Relaxed structures from a DFT study of a Si dangling bond (backed by two Si and one O) near the interface of SiO2 on Si(001)

They can include metastable forms and reference structures, such as a clean host or a free molecule. Learned potentials proposed many of the starting structures, and made any amorphous part.

A reaction's end (H8O87Si166), relaxed in r2SCAN:
261
Lattice="12.1738 0 0 0 12.1738 0 -0.3008 0.1299 29.8115" pbc="T T T"
O 5.977 6.072 0.098
Si 9.361 11.251 0.109
O 3.812 1.392 0.206
Si 2.465 8.951 0.396
Si 2.262 0.928 0.534
O 10.42 10.09 0.473
Si 4.488 5.554 0.635
Si 11.731 7.679 0.626
Si 7.116 10.568 0.626
Si 5.29 1.925 0.696
Si 11.911 3.912 0.725
Si 7.463 6.621 0.67
Si 9.563 3.287 0.886
O 9.883 0.307 1.008
Si 2.326 10.984 1.672
Si 3.521 7.343 1.818
Si 6.115 0.083 1.92
Si 1.118 2.438 1.943
Si 7.205 8.592 1.929
Si 10.911 9.433 1.918
Si 8.417 4.968 2.03
Si 12.105 5.871 1.976
Si 4.824 3.74 2.068
Si 9.665 1.398 2.213
Si 4.175 11.564 3.141
Si 5.326 8.012 3.237
Si 0.518 10.42 3.157
Si 2.921 3.145 3.311
Si 1.767 6.644 3.254
Si 9.042 9.096 3.326
Si 7.807 0.693 3.428
Si 11.585 1.787 3.443
Si 6.646 4.288 3.407
Si 10.251 5.559 3.381
Si 1.126 8.553 4.537
Si 3.548 1.224 4.557
Si 5.995 6.183 4.639
Si 4.752 9.808 4.624
Si 10.88 3.683 4.689
Si 2.367 4.922 4.719
Si 8.443 10.966 4.663
Si -0.045 12.113 4.715
Si 7.208 2.486 4.784
Si 9.653 7.347 4.755
Si 1.782 0.613 6.012
Si 5.335 1.838 6.016
Si 0.524 4.31 6.044
Si 4.204 5.534 6.037
Si 11.523 7.976 6.014
Si 2.93 9.161 5.969
Si 6.595 10.373 6.005
Si 10.263 11.561 6.039
Si 9.069 3.077 6.073
Si 7.802 6.742 6.056
Si 9.671 1.232 7.391
Si 1.146 2.458 7.364
Si 4.78 3.68 7.378
Si 8.432 4.908 7.408
Si -0.074 6.14 7.386
Si 3.567 7.36 7.375
Si 7.205 8.567 7.406
Si 10.879 9.762 7.412
Si 2.358 10.972 7.377
Si 5.986 12.198 7.375
Si 7.825 0.64 8.727
Si 11.495 1.86 8.737
Si 2.961 3.08 8.736
Si 10.271 5.527 8.747
Si 1.75 6.733 8.743
Si 4.172 11.579 8.746
Si 6.605 4.276 8.753
Si 5.387 7.949 8.764
Si 9.043 9.154 8.768
Si 0.529 10.403 8.752
Si -0.077 0.06 10.116
Si 3.563 1.249 10.096
Si 7.234 2.458 10.107
Si 10.894 3.692 10.1
Si 2.37 4.902 10.101
Si 5.991 6.101 10.121
Si 9.64 7.315 10.13
Si 1.123 8.56 10.086
Si 4.786 9.775 10.12
Si 8.438 11.006 10.102
Si 5.398 1.846 11.448
Si 2.943 9.148 11.441
Si 1.742 0.664 11.483
Si 9.061 3.095 11.463
Si 0.566 4.273 11.462
Si 4.171 5.5 11.5
Si 7.816 6.692 11.499
Si 11.48 7.943 11.453
Si 6.614 10.408 11.465
Si 10.259 11.637 11.464
Si 6.005 0.057 12.844
Si 9.678 1.302 12.843
Si 4.796 3.645 12.835
Si -0.027 6.108 12.783
Si 3.543 7.351 12.834
Si 7.2 8.563 12.789
Si 10.837 9.781 12.778
Si 2.326 10.968 12.777
Si 1.175 2.483 12.896
Si 8.436 4.866 12.892
Si 10.353 5.514 14.138
Si 8.995 9.222 14.134
Si 0.5 10.335 14.114
Si 4.14 11.56 14.135
Si 7.83 0.758 14.2
Si 11.494 1.91 14.241
Si 1.755 6.675 14.219
Si 5.375 7.999 14.153
Si 3.047 3.005 14.278
Si 6.562 4.252 14.256
Si 9.723 7.381 15.391
Si 5.97 6.186 15.474
Si 1.09 8.512 15.526
Si 8.377 11.072 15.499
Si -0.11 12.155 15.473
Si 3.587 1.105 15.634
Si 10.903 3.763 15.627
Si 2.505 4.878 15.592
Si 4.784 9.795 15.552
Si 7.13 2.455 15.745
H 9.617 1.414 16.365
Si 7.933 6.649 16.629
Si 1.788 0.088 16.828
Si 11.304 8.349 16.832
Si 2.848 9.331 16.811
Si 6.423 10.96 16.806
Si 10.306 11.351 16.811
Si 8.858 3.644 16.892
Si 0.682 4.306 16.92
Si 5.534 1.087 17.002
Si 4.309 5.567 17
H 9.709 1.411 17.108
O 8.277 5.15 17.187
O 10.79 9.845 17.152
O 2.322 10.792 17.314
H 4.816 4.341 17.688
O 0.464 5.743 17.654
O 7.85 7.74 17.839
O 1.011 3.278 18.148
O 3.078 8.411 18.164
O 6.81 10.209 18.23
O 1.316 0.706 18.262
O 10.091 12.042 18.292
O 9.206 3.17 18.427
O 11.391 7.81 18.375
Si 4.144 7.275 18.652
Si 7.007 8.708 18.811
Si 11.768 6.334 18.877
O 5.545 8.042 18.966
H 10.409 11.521 19.036
Si 1.585 2.075 19.057
O 10.426 5.473 19.056
Si 4.606 1.378 19.207
O 3.193 2.22 19.26
Si 9.667 4.168 19.621
O 4.329 12.045 19.799
O 3.71 6.676 20.114
O 5.625 2.156 20.203
O 0.495 6.387 20.199
O 7.835 8.812 20.194
O 0.778 1.982 20.46
O 10.724 3.379 20.516
O 8.404 4.679 20.461
H 2.139 11.017 20.569
O 6.047 5.703 20.821
Si 3.469 11.404 21.039
O 8.002 1.46 21.076
O 8.737 11.128 21.118
O 10.601 0.839 21.169
Si 11.529 2.182 21.201
H 2.266 8.281 21.181
Si 4.673 6.348 21.391
Si 6.558 2.032 21.518
Si 7.261 4.933 21.548
Si 8.118 9.687 21.526
Si 9.104 0.428 21.655
Si 0.565 6.931 21.713
O 4.196 10.096 21.658
O 1.792 7.955 21.948
O 6.751 3.511 22.142
O 11.331 7.649 22.051
O 3.344 0.352 22.201
O 5.05 7.701 22.182
O 3.968 5.246 22.338
O 6.713 9.825 22.3
O 9.188 9.011 22.51
O 5.861 1.07 22.633
Si 5.226 9.256 22.572
O 11.77 2.643 22.733
O 0.74 5.641 22.668
O 7.763 5.852 22.787
Si 4.336 1.135 23.205
O 3.898 2.683 23.164
O 9.96 4.57 23.201
Si 10.394 8.229 23.22
O 9.001 0.507 23.27
Si 3.857 4.227 23.589
Si 10.979 3.501 23.858
Si 8.952 5.651 23.867
O 9.75 7.031 24.109
Si 1.054 5.276 24.203
O 11.282 9.153 24.218
O 4.974 9.431 24.172
O 2.434 4.469 24.306
O 11.281 0.237 24.458
Si 9.825 0.922 24.589
O 4.24 0.449 24.676
O 10.059 2.512 24.74
O 5.027 4.507 24.681
O -0.117 4.299 24.764
O 1.125 6.645 25.041
O 1.686 12.001 24.95
O 4.803 7.051 25.114
O 8.39 5.109 25.272
Si 5.427 8.508 25.431
O 7.054 8.496 25.585
Si 0.21 12.163 25.599
Si 3.076 12.277 25.75
Si 11.171 9.382 25.829
O 9.046 0.434 25.893
Si 4.937 5.623 25.852
O 9.577 9.433 26.086
O -0.25 10.754 26.294
Si 1.107 7.373 26.482
O 2.251 8.518 26.492
O 0.306 1.323 26.557
O 11.853 8.138 26.632
Si 8.062 9.261 26.608
O 2.902 1.397 26.72
Si 7.74 5.07 26.743
O 6.273 5.745 26.743
O 3.295 11.005 26.717
O 3.663 5.273 26.762
O 7.439 10.744 26.816
O 4.81 8.977 26.858
O 7.445 3.547 27.178
Si 3.315 9.477 27.241
Si 8.262 12.087 27.183
Si 1.551 1.933 27.447
O 1.746 3.554 27.605
O 1.372 6.213 27.602
O 7.256 1.029 27.758
Si 2.469 5.012 27.811
O 8.723 5.864 27.764
O 8.162 8.46 28.006
Si 7.277 2.512 28.399
O 9.315 11.725 28.355
Si 8.735 7.149 28.786
O 3.018 9.38 28.832
O 1.268 1.216 28.875
H -0.163 4.281 29.127
O 5.886 2.615 29.239
H 6.03 10.482 29.194
O 8.556 2.793 29.34
O 3.159 5.151 29.273
O 10.266 7.424 29.314
O 0.668 8.46 29.805

A reaction's end (H8O87Si166), relaxed in r2SCAN:
261
Lattice="12.1738 0 0 0 12.1738 0 -0.3008 0.1299 29.8115" pbc="T T T"
O 5.977 6.072 0.097
Si 9.361 11.25 0.109
O 3.813 1.393 0.205
Si 2.466 8.95 0.395
Si 2.263 0.928 0.533
O 10.42 10.09 0.473
Si 4.489 5.553 0.634
Si 11.731 7.679 0.625
Si 7.117 10.568 0.626
Si 5.291 1.925 0.694
Si 11.911 3.912 0.724
Si 7.463 6.62 0.67
Si 9.563 3.287 0.885
O 9.883 0.307 1.006
Si 2.327 10.984 1.671
Si 3.522 7.342 1.817
Si 6.116 0.083 1.919
Si 1.119 2.438 1.942
Si 7.205 8.592 1.929
Si 10.911 9.433 1.918
Si 8.418 4.968 2.03
Si 12.106 5.871 1.976
Si 4.825 3.739 2.067
Si 9.665 1.398 2.212
Si 4.176 11.564 3.14
Si 5.327 8.012 3.237
Si 0.519 10.42 3.156
Si 2.922 3.145 3.31
Si 1.768 6.644 3.253
Si 9.043 9.096 3.325
Si 7.808 0.693 3.427
Si 11.585 1.787 3.442
Si 6.647 4.288 3.407
Si 10.252 5.558 3.381
Si 1.127 8.553 4.537
Si 3.549 1.224 4.556
Si 5.995 6.183 4.639
Si 4.753 9.808 4.623
Si 10.881 3.683 4.688
Si 2.368 4.922 4.718
Si 8.444 10.966 4.662
Si -0.045 12.113 4.714
Si 7.209 2.485 4.783
Si 9.654 7.347 4.755
Si 1.783 0.614 6.011
Si 5.335 1.838 6.015
Si 0.524 4.31 6.043
Si 4.204 5.534 6.036
Si 11.523 7.976 6.014
Si 2.93 9.161 5.968
Si 6.596 10.374 6.004
Si 10.264 11.561 6.038
Si 9.069 3.077 6.073
Si 7.803 6.742 6.056
Si 9.672 1.232 7.39
Si 1.147 2.458 7.363
Si 4.781 3.68 7.377
Si 8.433 4.908 7.407
Si -0.073 6.14 7.386
Si 3.567 7.36 7.375
Si 7.206 8.568 7.405
Si 10.88 9.762 7.411
Si 2.359 10.972 7.376
Si 5.987 12.198 7.374
Si 7.825 0.64 8.726
Si 11.496 1.86 8.736
Si 2.961 3.079 8.735
Si 10.272 5.527 8.746
Si 1.751 6.733 8.742
Si 4.173 11.579 8.745
Si 6.606 4.276 8.752
Si 5.388 7.949 8.764
Si 9.044 9.155 8.768
Si 0.529 10.403 8.751
Si -0.077 0.06 10.116
Si 3.564 1.249 10.095
Si 7.234 2.458 10.107
Si 10.895 3.692 10.099
Si 2.371 4.902 10.1
Si 5.991 6.101 10.12
Si 9.641 7.315 10.129
Si 1.123 8.56 10.085
Si 4.786 9.776 10.119
Si 8.439 11.007 10.101
Si 5.398 1.846 11.447
Si 2.944 9.149 11.441
Si 1.743 0.664 11.482
Si 9.062 3.095 11.462
Si 0.567 4.273 11.461
Si 4.172 5.5 11.5
Si 7.817 6.692 11.498
Si 11.481 7.944 11.452
Si 6.614 10.408 11.464
Si 10.26 11.637 11.463
Si 6.006 0.058 12.844
Si 9.679 1.302 12.843
Si 4.797 3.645 12.834
Si -0.027 6.108 12.782
Si 3.544 7.351 12.833
Si 7.201 8.563 12.788
Si 10.837 9.781 12.777
Si 2.327 10.969 12.777
Si 1.175 2.483 12.895
Si 8.437 4.866 12.891
Si 10.353 5.514 14.137
Si 8.996 9.222 14.133
Si 0.5 10.335 14.113
Si 4.14 11.56 14.135
Si 7.831 0.758 14.2
Si 11.495 1.911 14.241
Si 1.756 6.675 14.217
Si 5.376 7.999 14.152
Si 3.047 3.005 14.277
Si 6.564 4.251 14.255
Si 9.723 7.382 15.39
Si 5.971 6.185 15.471
Si 1.091 8.512 15.524
Si 8.377 11.072 15.498
Si -0.109 12.155 15.473
Si 3.587 1.105 15.634
Si 10.905 3.764 15.627
Si 2.505 4.879 15.591
Si 4.785 9.795 15.551
Si 7.132 2.455 15.745
H 9.626 1.417 16.367
Si 7.933 6.649 16.627
Si 1.788 0.087 16.828
Si 11.305 8.348 16.831
Si 2.848 9.329 16.81
Si 6.423 10.96 16.806
Si 10.306 11.351 16.81
Si 8.861 3.645 16.892
Si 0.683 4.308 16.922
Si 5.535 1.087 17.002
Si 4.309 5.568 16.997
H 9.707 1.41 17.111
O 8.279 5.152 17.188
O 10.79 9.845 17.151
O 2.323 10.791 17.313
H 4.816 4.341 17.684
O 0.467 5.742 17.66
O 7.846 7.742 17.835
O 1.013 3.276 18.148
O 3.076 8.41 18.163
O 6.809 10.21 18.23
O 1.317 0.704 18.262
O 10.091 12.041 18.292
O 9.21 3.174 18.428
O 11.392 7.811 18.374
Si 4.142 7.273 18.651
Si 7.004 8.707 18.81
Si 11.773 6.338 18.881
O 5.541 8.043 18.966
H 10.392 11.51 19.036
Si 1.585 2.073 19.057
O 10.433 5.475 19.065
Si 4.607 1.377 19.207
O 3.193 2.219 19.262
Si 9.668 4.17 19.624
O 4.329 12.044 19.799
O 3.712 6.658 20.103
O 5.626 2.153 20.204
O 0.502 6.402 20.202
O 7.835 8.809 20.191
O 0.778 1.98 20.46
O 10.722 3.377 20.52
O 8.404 4.679 20.461
H 2.139 11.018 20.573
O 6.045 5.699 20.824
Si 3.471 11.406 21.039
O 8.003 1.457 21.076
O 8.738 11.125 21.115
O 10.602 0.836 21.17
Si 11.529 2.179 21.202
H 2.159 8.467 21.289
Si 4.666 6.345 21.386
Si 6.56 2.031 21.52
Si 7.26 4.933 21.549
Si 8.116 9.685 21.522
Si 9.104 0.425 21.655
Si 0.572 6.93 21.721
O 4.186 10.091 21.66
O 11.344 7.669 22.042
O 1.833 7.904 21.993
O 6.754 3.51 22.143
O 3.346 0.351 22.202
O 5.05 7.698 22.176
O 3.965 5.244 22.338
O 6.709 9.826 22.292
O 9.185 9.009 22.508
O 5.862 1.069 22.635
Si 5.224 9.251 22.568
O 11.771 2.639 22.735
O 0.731 5.636 22.671
O 7.765 5.852 22.787
Si 4.337 1.135 23.207
O 3.897 2.681 23.165
O 9.959 4.565 23.199
Si 10.398 8.233 23.214
O 9.001 0.5 23.269
Si 3.854 4.226 23.589
Si 10.978 3.496 23.858
Si 8.956 5.65 23.864
O 9.763 7.027 24.098
Si 1.05 5.272 24.206
O 11.281 9.158 24.217
O 4.975 9.428 24.168
O 2.432 4.466 24.307
O 11.281 0.235 24.457
Si 9.824 0.917 24.588
O 4.241 0.446 24.677
O 10.056 2.508 24.738
O 5.025 4.505 24.681
O -0.12 4.294 24.767
O 1.685 11.999 24.95
O 1.122 6.641 25.043
O 4.804 7.05 25.112
O 8.396 5.114 25.272
Si 5.427 8.506 25.428
O 7.054 8.495 25.583
Si 0.21 12.162 25.6
Si 11.17 9.382 25.829
Si 3.076 12.276 25.75
O 9.046 0.429 25.892
Si 4.937 5.622 25.851
O 9.576 9.431 26.085
O -0.251 10.754 26.295
Si 1.105 7.372 26.482
O 2.25 8.517 26.489
O 0.306 1.323 26.556
O 11.852 8.137 26.63
Si 8.061 9.26 26.607
O 2.902 1.397 26.719
Si 7.742 5.07 26.742
O 6.274 5.743 26.74
O 3.294 11.003 26.717
O 3.663 5.274 26.763
O 7.437 10.742 26.817
O 4.809 8.976 26.855
O 7.447 3.546 27.174
Si 3.314 9.476 27.24
Si 8.261 12.085 27.183
Si 1.551 1.933 27.446
O 1.746 3.554 27.604
O 1.373 6.214 27.604
O 7.257 1.029 27.756
Si 2.47 5.012 27.811
O 8.723 5.863 27.765
O 8.162 8.459 28.005
Si 7.278 2.513 28.397
O 9.315 11.723 28.354
Si 8.735 7.148 28.786
O 3.019 9.377 28.83
O 1.268 1.216 28.874
H -0.162 4.281 29.126
O 5.887 2.616 29.236
H 6.03 10.481 29.193
O 8.557 2.794 29.339
O 3.159 5.151 29.273
O 10.266 7.424 29.313
O 0.668 8.46 29.804

A reaction's end (H8O87Si166), relaxed in r2SCAN:
261
Lattice="12.1738 0 0 0 12.1738 0 -0.3008 0.1299 29.8115" pbc="T T T"
O 5.98 6.065 0.095
Si 9.373 11.247 0.103
O 3.819 1.38 0.214
Si 2.475 8.948 0.401
Si 2.268 0.916 0.533
O 10.428 10.083 0.47
Si 4.492 5.545 0.633
Si 11.742 7.673 0.624
Si 7.127 10.564 0.62
Si 5.296 1.911 0.704
Si 11.916 3.905 0.724
Si 7.47 6.615 0.657
Si 9.569 3.278 0.888
O 9.891 0.298 1.011
Si 2.33 10.977 1.68
Si 3.528 7.335 1.819
Si 6.122 0.07 1.924
Si 1.122 2.429 1.941
Si 7.212 8.585 1.922
Si 10.917 9.427 1.916
Si 8.422 4.963 2.024
Si 12.112 5.865 1.976
Si 4.829 3.732 2.068
Si 9.671 1.39 2.215
Si 4.18 11.555 3.145
Si 5.335 8.007 3.234
Si 0.521 10.414 3.16
Si 2.925 3.137 3.31
Si 1.773 6.638 3.254
Si 9.048 9.09 3.323
Si 7.813 0.685 3.431
Si 11.59 1.78 3.445
Si 6.652 4.283 3.404
Si 10.255 5.553 3.378
Si 1.13 8.546 4.538
Si 3.551 1.218 4.558
Si 5.999 6.177 4.637
Si 4.758 9.799 4.626
Si 10.882 3.677 4.688
Si 2.369 4.914 4.718
Si 8.448 10.957 4.665
Si -0.043 12.107 4.719
Si 7.21 2.48 4.783
Si 9.657 7.34 4.753
Si 1.784 0.607 6.015
Si 5.336 1.834 6.017
Si 0.524 4.305 6.043
Si 4.206 5.527 6.035
Si 11.525 7.969 6.015
Si 2.934 9.153 5.969
Si 6.599 10.367 6.008
Si 10.265 11.555 6.043
Si 9.069 3.072 6.074
Si 7.805 6.735 6.055
Si 9.671 1.228 7.394
Si 1.145 2.454 7.365
Si 4.779 3.676 7.379
Si 8.431 4.902 7.41
Si -0.072 6.134 7.388
Si 3.569 7.352 7.375
Si 7.207 8.558 7.406
Si 10.881 9.754 7.415
Si 2.36 10.964 7.378
Si 5.988 12.194 7.375
Si 7.824 0.639 8.732
Si 11.495 1.857 8.741
Si 2.957 3.078 8.738
Si 10.271 5.522 8.746
Si 1.753 6.726 8.745
Si 4.174 11.573 8.745
Si 6.601 4.272 8.756
Si 5.389 7.939 8.765
Si 9.043 9.145 8.769
Si 0.532 10.393 8.755
Si -0.075 0.053 10.115
Si 3.562 1.245 10.091
Si 7.232 2.459 10.113
Si 10.896 3.692 10.104
Si 2.37 4.899 10.111
Si 5.986 6.094 10.131
Si 9.636 7.305 10.133
Si 1.122 8.548 10.091
Si 4.785 9.766 10.115
Si 8.434 10.998 10.099
Si 5.39 1.845 11.447
Si 2.946 9.138 11.441
Si 1.744 0.662 11.481
Si 9.061 3.105 11.466
Si 0.563 4.279 11.473
Si 4.167 5.496 11.519
Si 7.813 6.68 11.508
Si 11.476 7.927 11.457
Si 6.609 10.397 11.462
Si 10.257 11.628 11.454
Si 9.678 1.299 12.822
Si 4.803 3.639 12.849
Si -0.039 6.104 12.812
Si 7.184 8.55 12.79
Si 10.828 9.768 12.767
Si 2.33 10.962 12.768
Si 5.994 12.223 12.831
Si 1.183 2.485 12.892
Si 8.443 4.867 12.92
Si 3.529 7.349 12.854
Si 8.987 9.2 14.122
Si 0.496 10.326 14.089
Si 4.136 11.553 14.134
Si 7.829 0.748 14.165
Si 11.491 1.907 14.215
Si 10.351 5.516 14.193
Si 5.368 7.981 14.169
Si 3.045 3.016 14.288
Si 6.574 4.229 14.279
Si 1.733 6.697 14.251
Si 9.708 7.405 15.447
Si 8.365 11.064 15.445
Si -0.102 12.156 15.418
Si 5.966 6.164 15.492
Si 3.587 1.105 15.629
Si 10.92 3.716 15.645
Si 2.504 4.896 15.606
Si 1.049 8.549 15.559
Si 4.765 9.784 15.557
Si 7.149 2.397 15.747
Si 7.926 6.597 16.662
Si 10.281 11.439 16.724
Si 1.772 0.108 16.811
Si 2.822 9.355 16.833
Si 6.432 10.929 16.785
Si 8.883 3.561 16.893
Si 0.681 4.334 16.933
Si 11.249 8.464 16.886
Si 5.537 1.055 16.995
Si 4.298 5.585 17.026
O 8.286 5.072 17.14
O 10.749 9.966 17.289
O 2.312 10.826 17.333
O 0.394 5.797 17.598
H 4.788 4.354 17.717
H 10.04 0.153 17.894
O 7.816 7.627 17.922
O 1.254 0.777 18.206
O 1.042 3.368 18.204
O 3.046 8.423 18.172
O 6.872 10.165 18.184
O 9.222 3.111 18.433
O 11.349 7.86 18.412
Si 4.115 7.3 18.681
Si 7 8.681 18.83
Si 11.715 6.349 18.853
Si 1.588 2.105 19.049
O 10.375 5.472 18.988
O 5.506 8.091 18.988
Si 4.617 1.358 19.196
O 3.2 2.193 19.238
Si 9.662 4.159 19.6
H 11.546 9.591 19.744
O 4.349 12.03 19.794
O 3.705 6.65 20.12
O 5.635 2.148 20.183
O 0.422 6.342 20.181
O 7.827 8.827 20.209
O 8.4 4.656 20.445
O 0.79 1.981 20.454
O 10.752 3.41 20.495
H 11.703 10.925 20.491
O 11.889 9.983 20.557
H 2.154 11.032 20.574
O 6.061 5.726 20.803
Si 3.484 11.41 21.044
O 10.612 0.851 21.127
O 8.02 1.479 21.055
O 8.722 11.147 21.149
Si 11.538 2.201 21.183
Si 4.683 6.358 21.387
H 1.241 8.978 21.447
Si 6.567 2.032 21.5
Si 7.258 4.933 21.532
Si 8.117 9.696 21.544
Si 9.116 0.449 21.651
Si 0.51 6.943 21.679
O 4.218 10.13 21.692
O 1.575 8.145 21.817
O 6.737 3.514 22.122
O 11.195 7.435 22.079
O 3.358 0.382 22.186
O 5.051 7.708 22.185
O 6.719 9.823 22.33
O 4.021 5.244 22.352
O 9.186 9.012 22.519
O 5.886 1.059 22.614
O 0.938 5.699 22.615
Si 5.227 9.259 22.588
O 11.767 2.655 22.716
O 7.759 5.838 22.779
Si 4.364 1.133 23.199
O 3.946 2.684 23.179
O 9.963 4.586 23.209
Si 10.354 8.178 23.226
O 9.039 0.584 23.262
Si 3.911 4.228 23.601
Si 11.008 3.533 23.849
Si 8.928 5.641 23.88
Si 1.137 5.312 24.163
O 9.667 7.043 24.17
O 11.301 9.091 24.183
O 4.972 9.423 24.19
O 2.49 4.469 24.322
O 11.307 0.241 24.441
Si 9.867 0.956 24.592
O 4.269 0.435 24.666
O -0.068 4.36 24.695
O 5.077 4.506 24.7
O 10.133 2.539 24.772
O 1.716 11.992 24.932
O 1.19 6.668 25.021
O 4.809 7.046 25.136
O 8.364 5.062 25.268
Si 5.438 8.503 25.445
O 7.065 8.492 25.584
Si 0.238 12.145 25.577
Si 3.103 12.269 25.739
Si 11.194 9.352 25.791
O 9.079 0.455 25.888
Si 4.958 5.619 25.871
O 9.602 9.426 26.056
O -0.221 10.725 26.246
Si 1.134 7.367 26.473
O 2.269 8.519 26.515
O 0.329 1.295 26.55
O 11.871 8.117 26.612
Si 8.09 9.257 26.589
O 2.924 1.389 26.709
O 3.315 11.002 26.716
Si 7.744 5.059 26.752
O 3.687 5.247 26.776
O 6.287 5.756 26.77
O 7.476 10.745 26.795
O 4.83 8.975 26.876
O 7.439 3.542 27.195
Si 8.292 12.09 27.171
Si 3.335 9.48 27.254
Si 1.571 1.914 27.441
O 1.756 3.535 27.605
O 1.386 6.195 27.585
O 7.274 1.02 27.751
Si 2.479 4.995 27.808
O 8.746 5.856 27.753
O 8.195 8.46 27.991
Si 7.284 2.497 28.405
O 9.337 11.726 28.351
Si 8.75 7.144 28.773
O 3.036 9.393 28.846
O 1.285 1.197 28.869
H -0.157 4.273 29.127
O 5.896 2.591 29.247
H 6.039 10.48 29.187
O 8.566 2.777 29.344
O 3.155 5.142 29.277
O 10.278 7.414 29.313
O 0.68 8.454 29.805
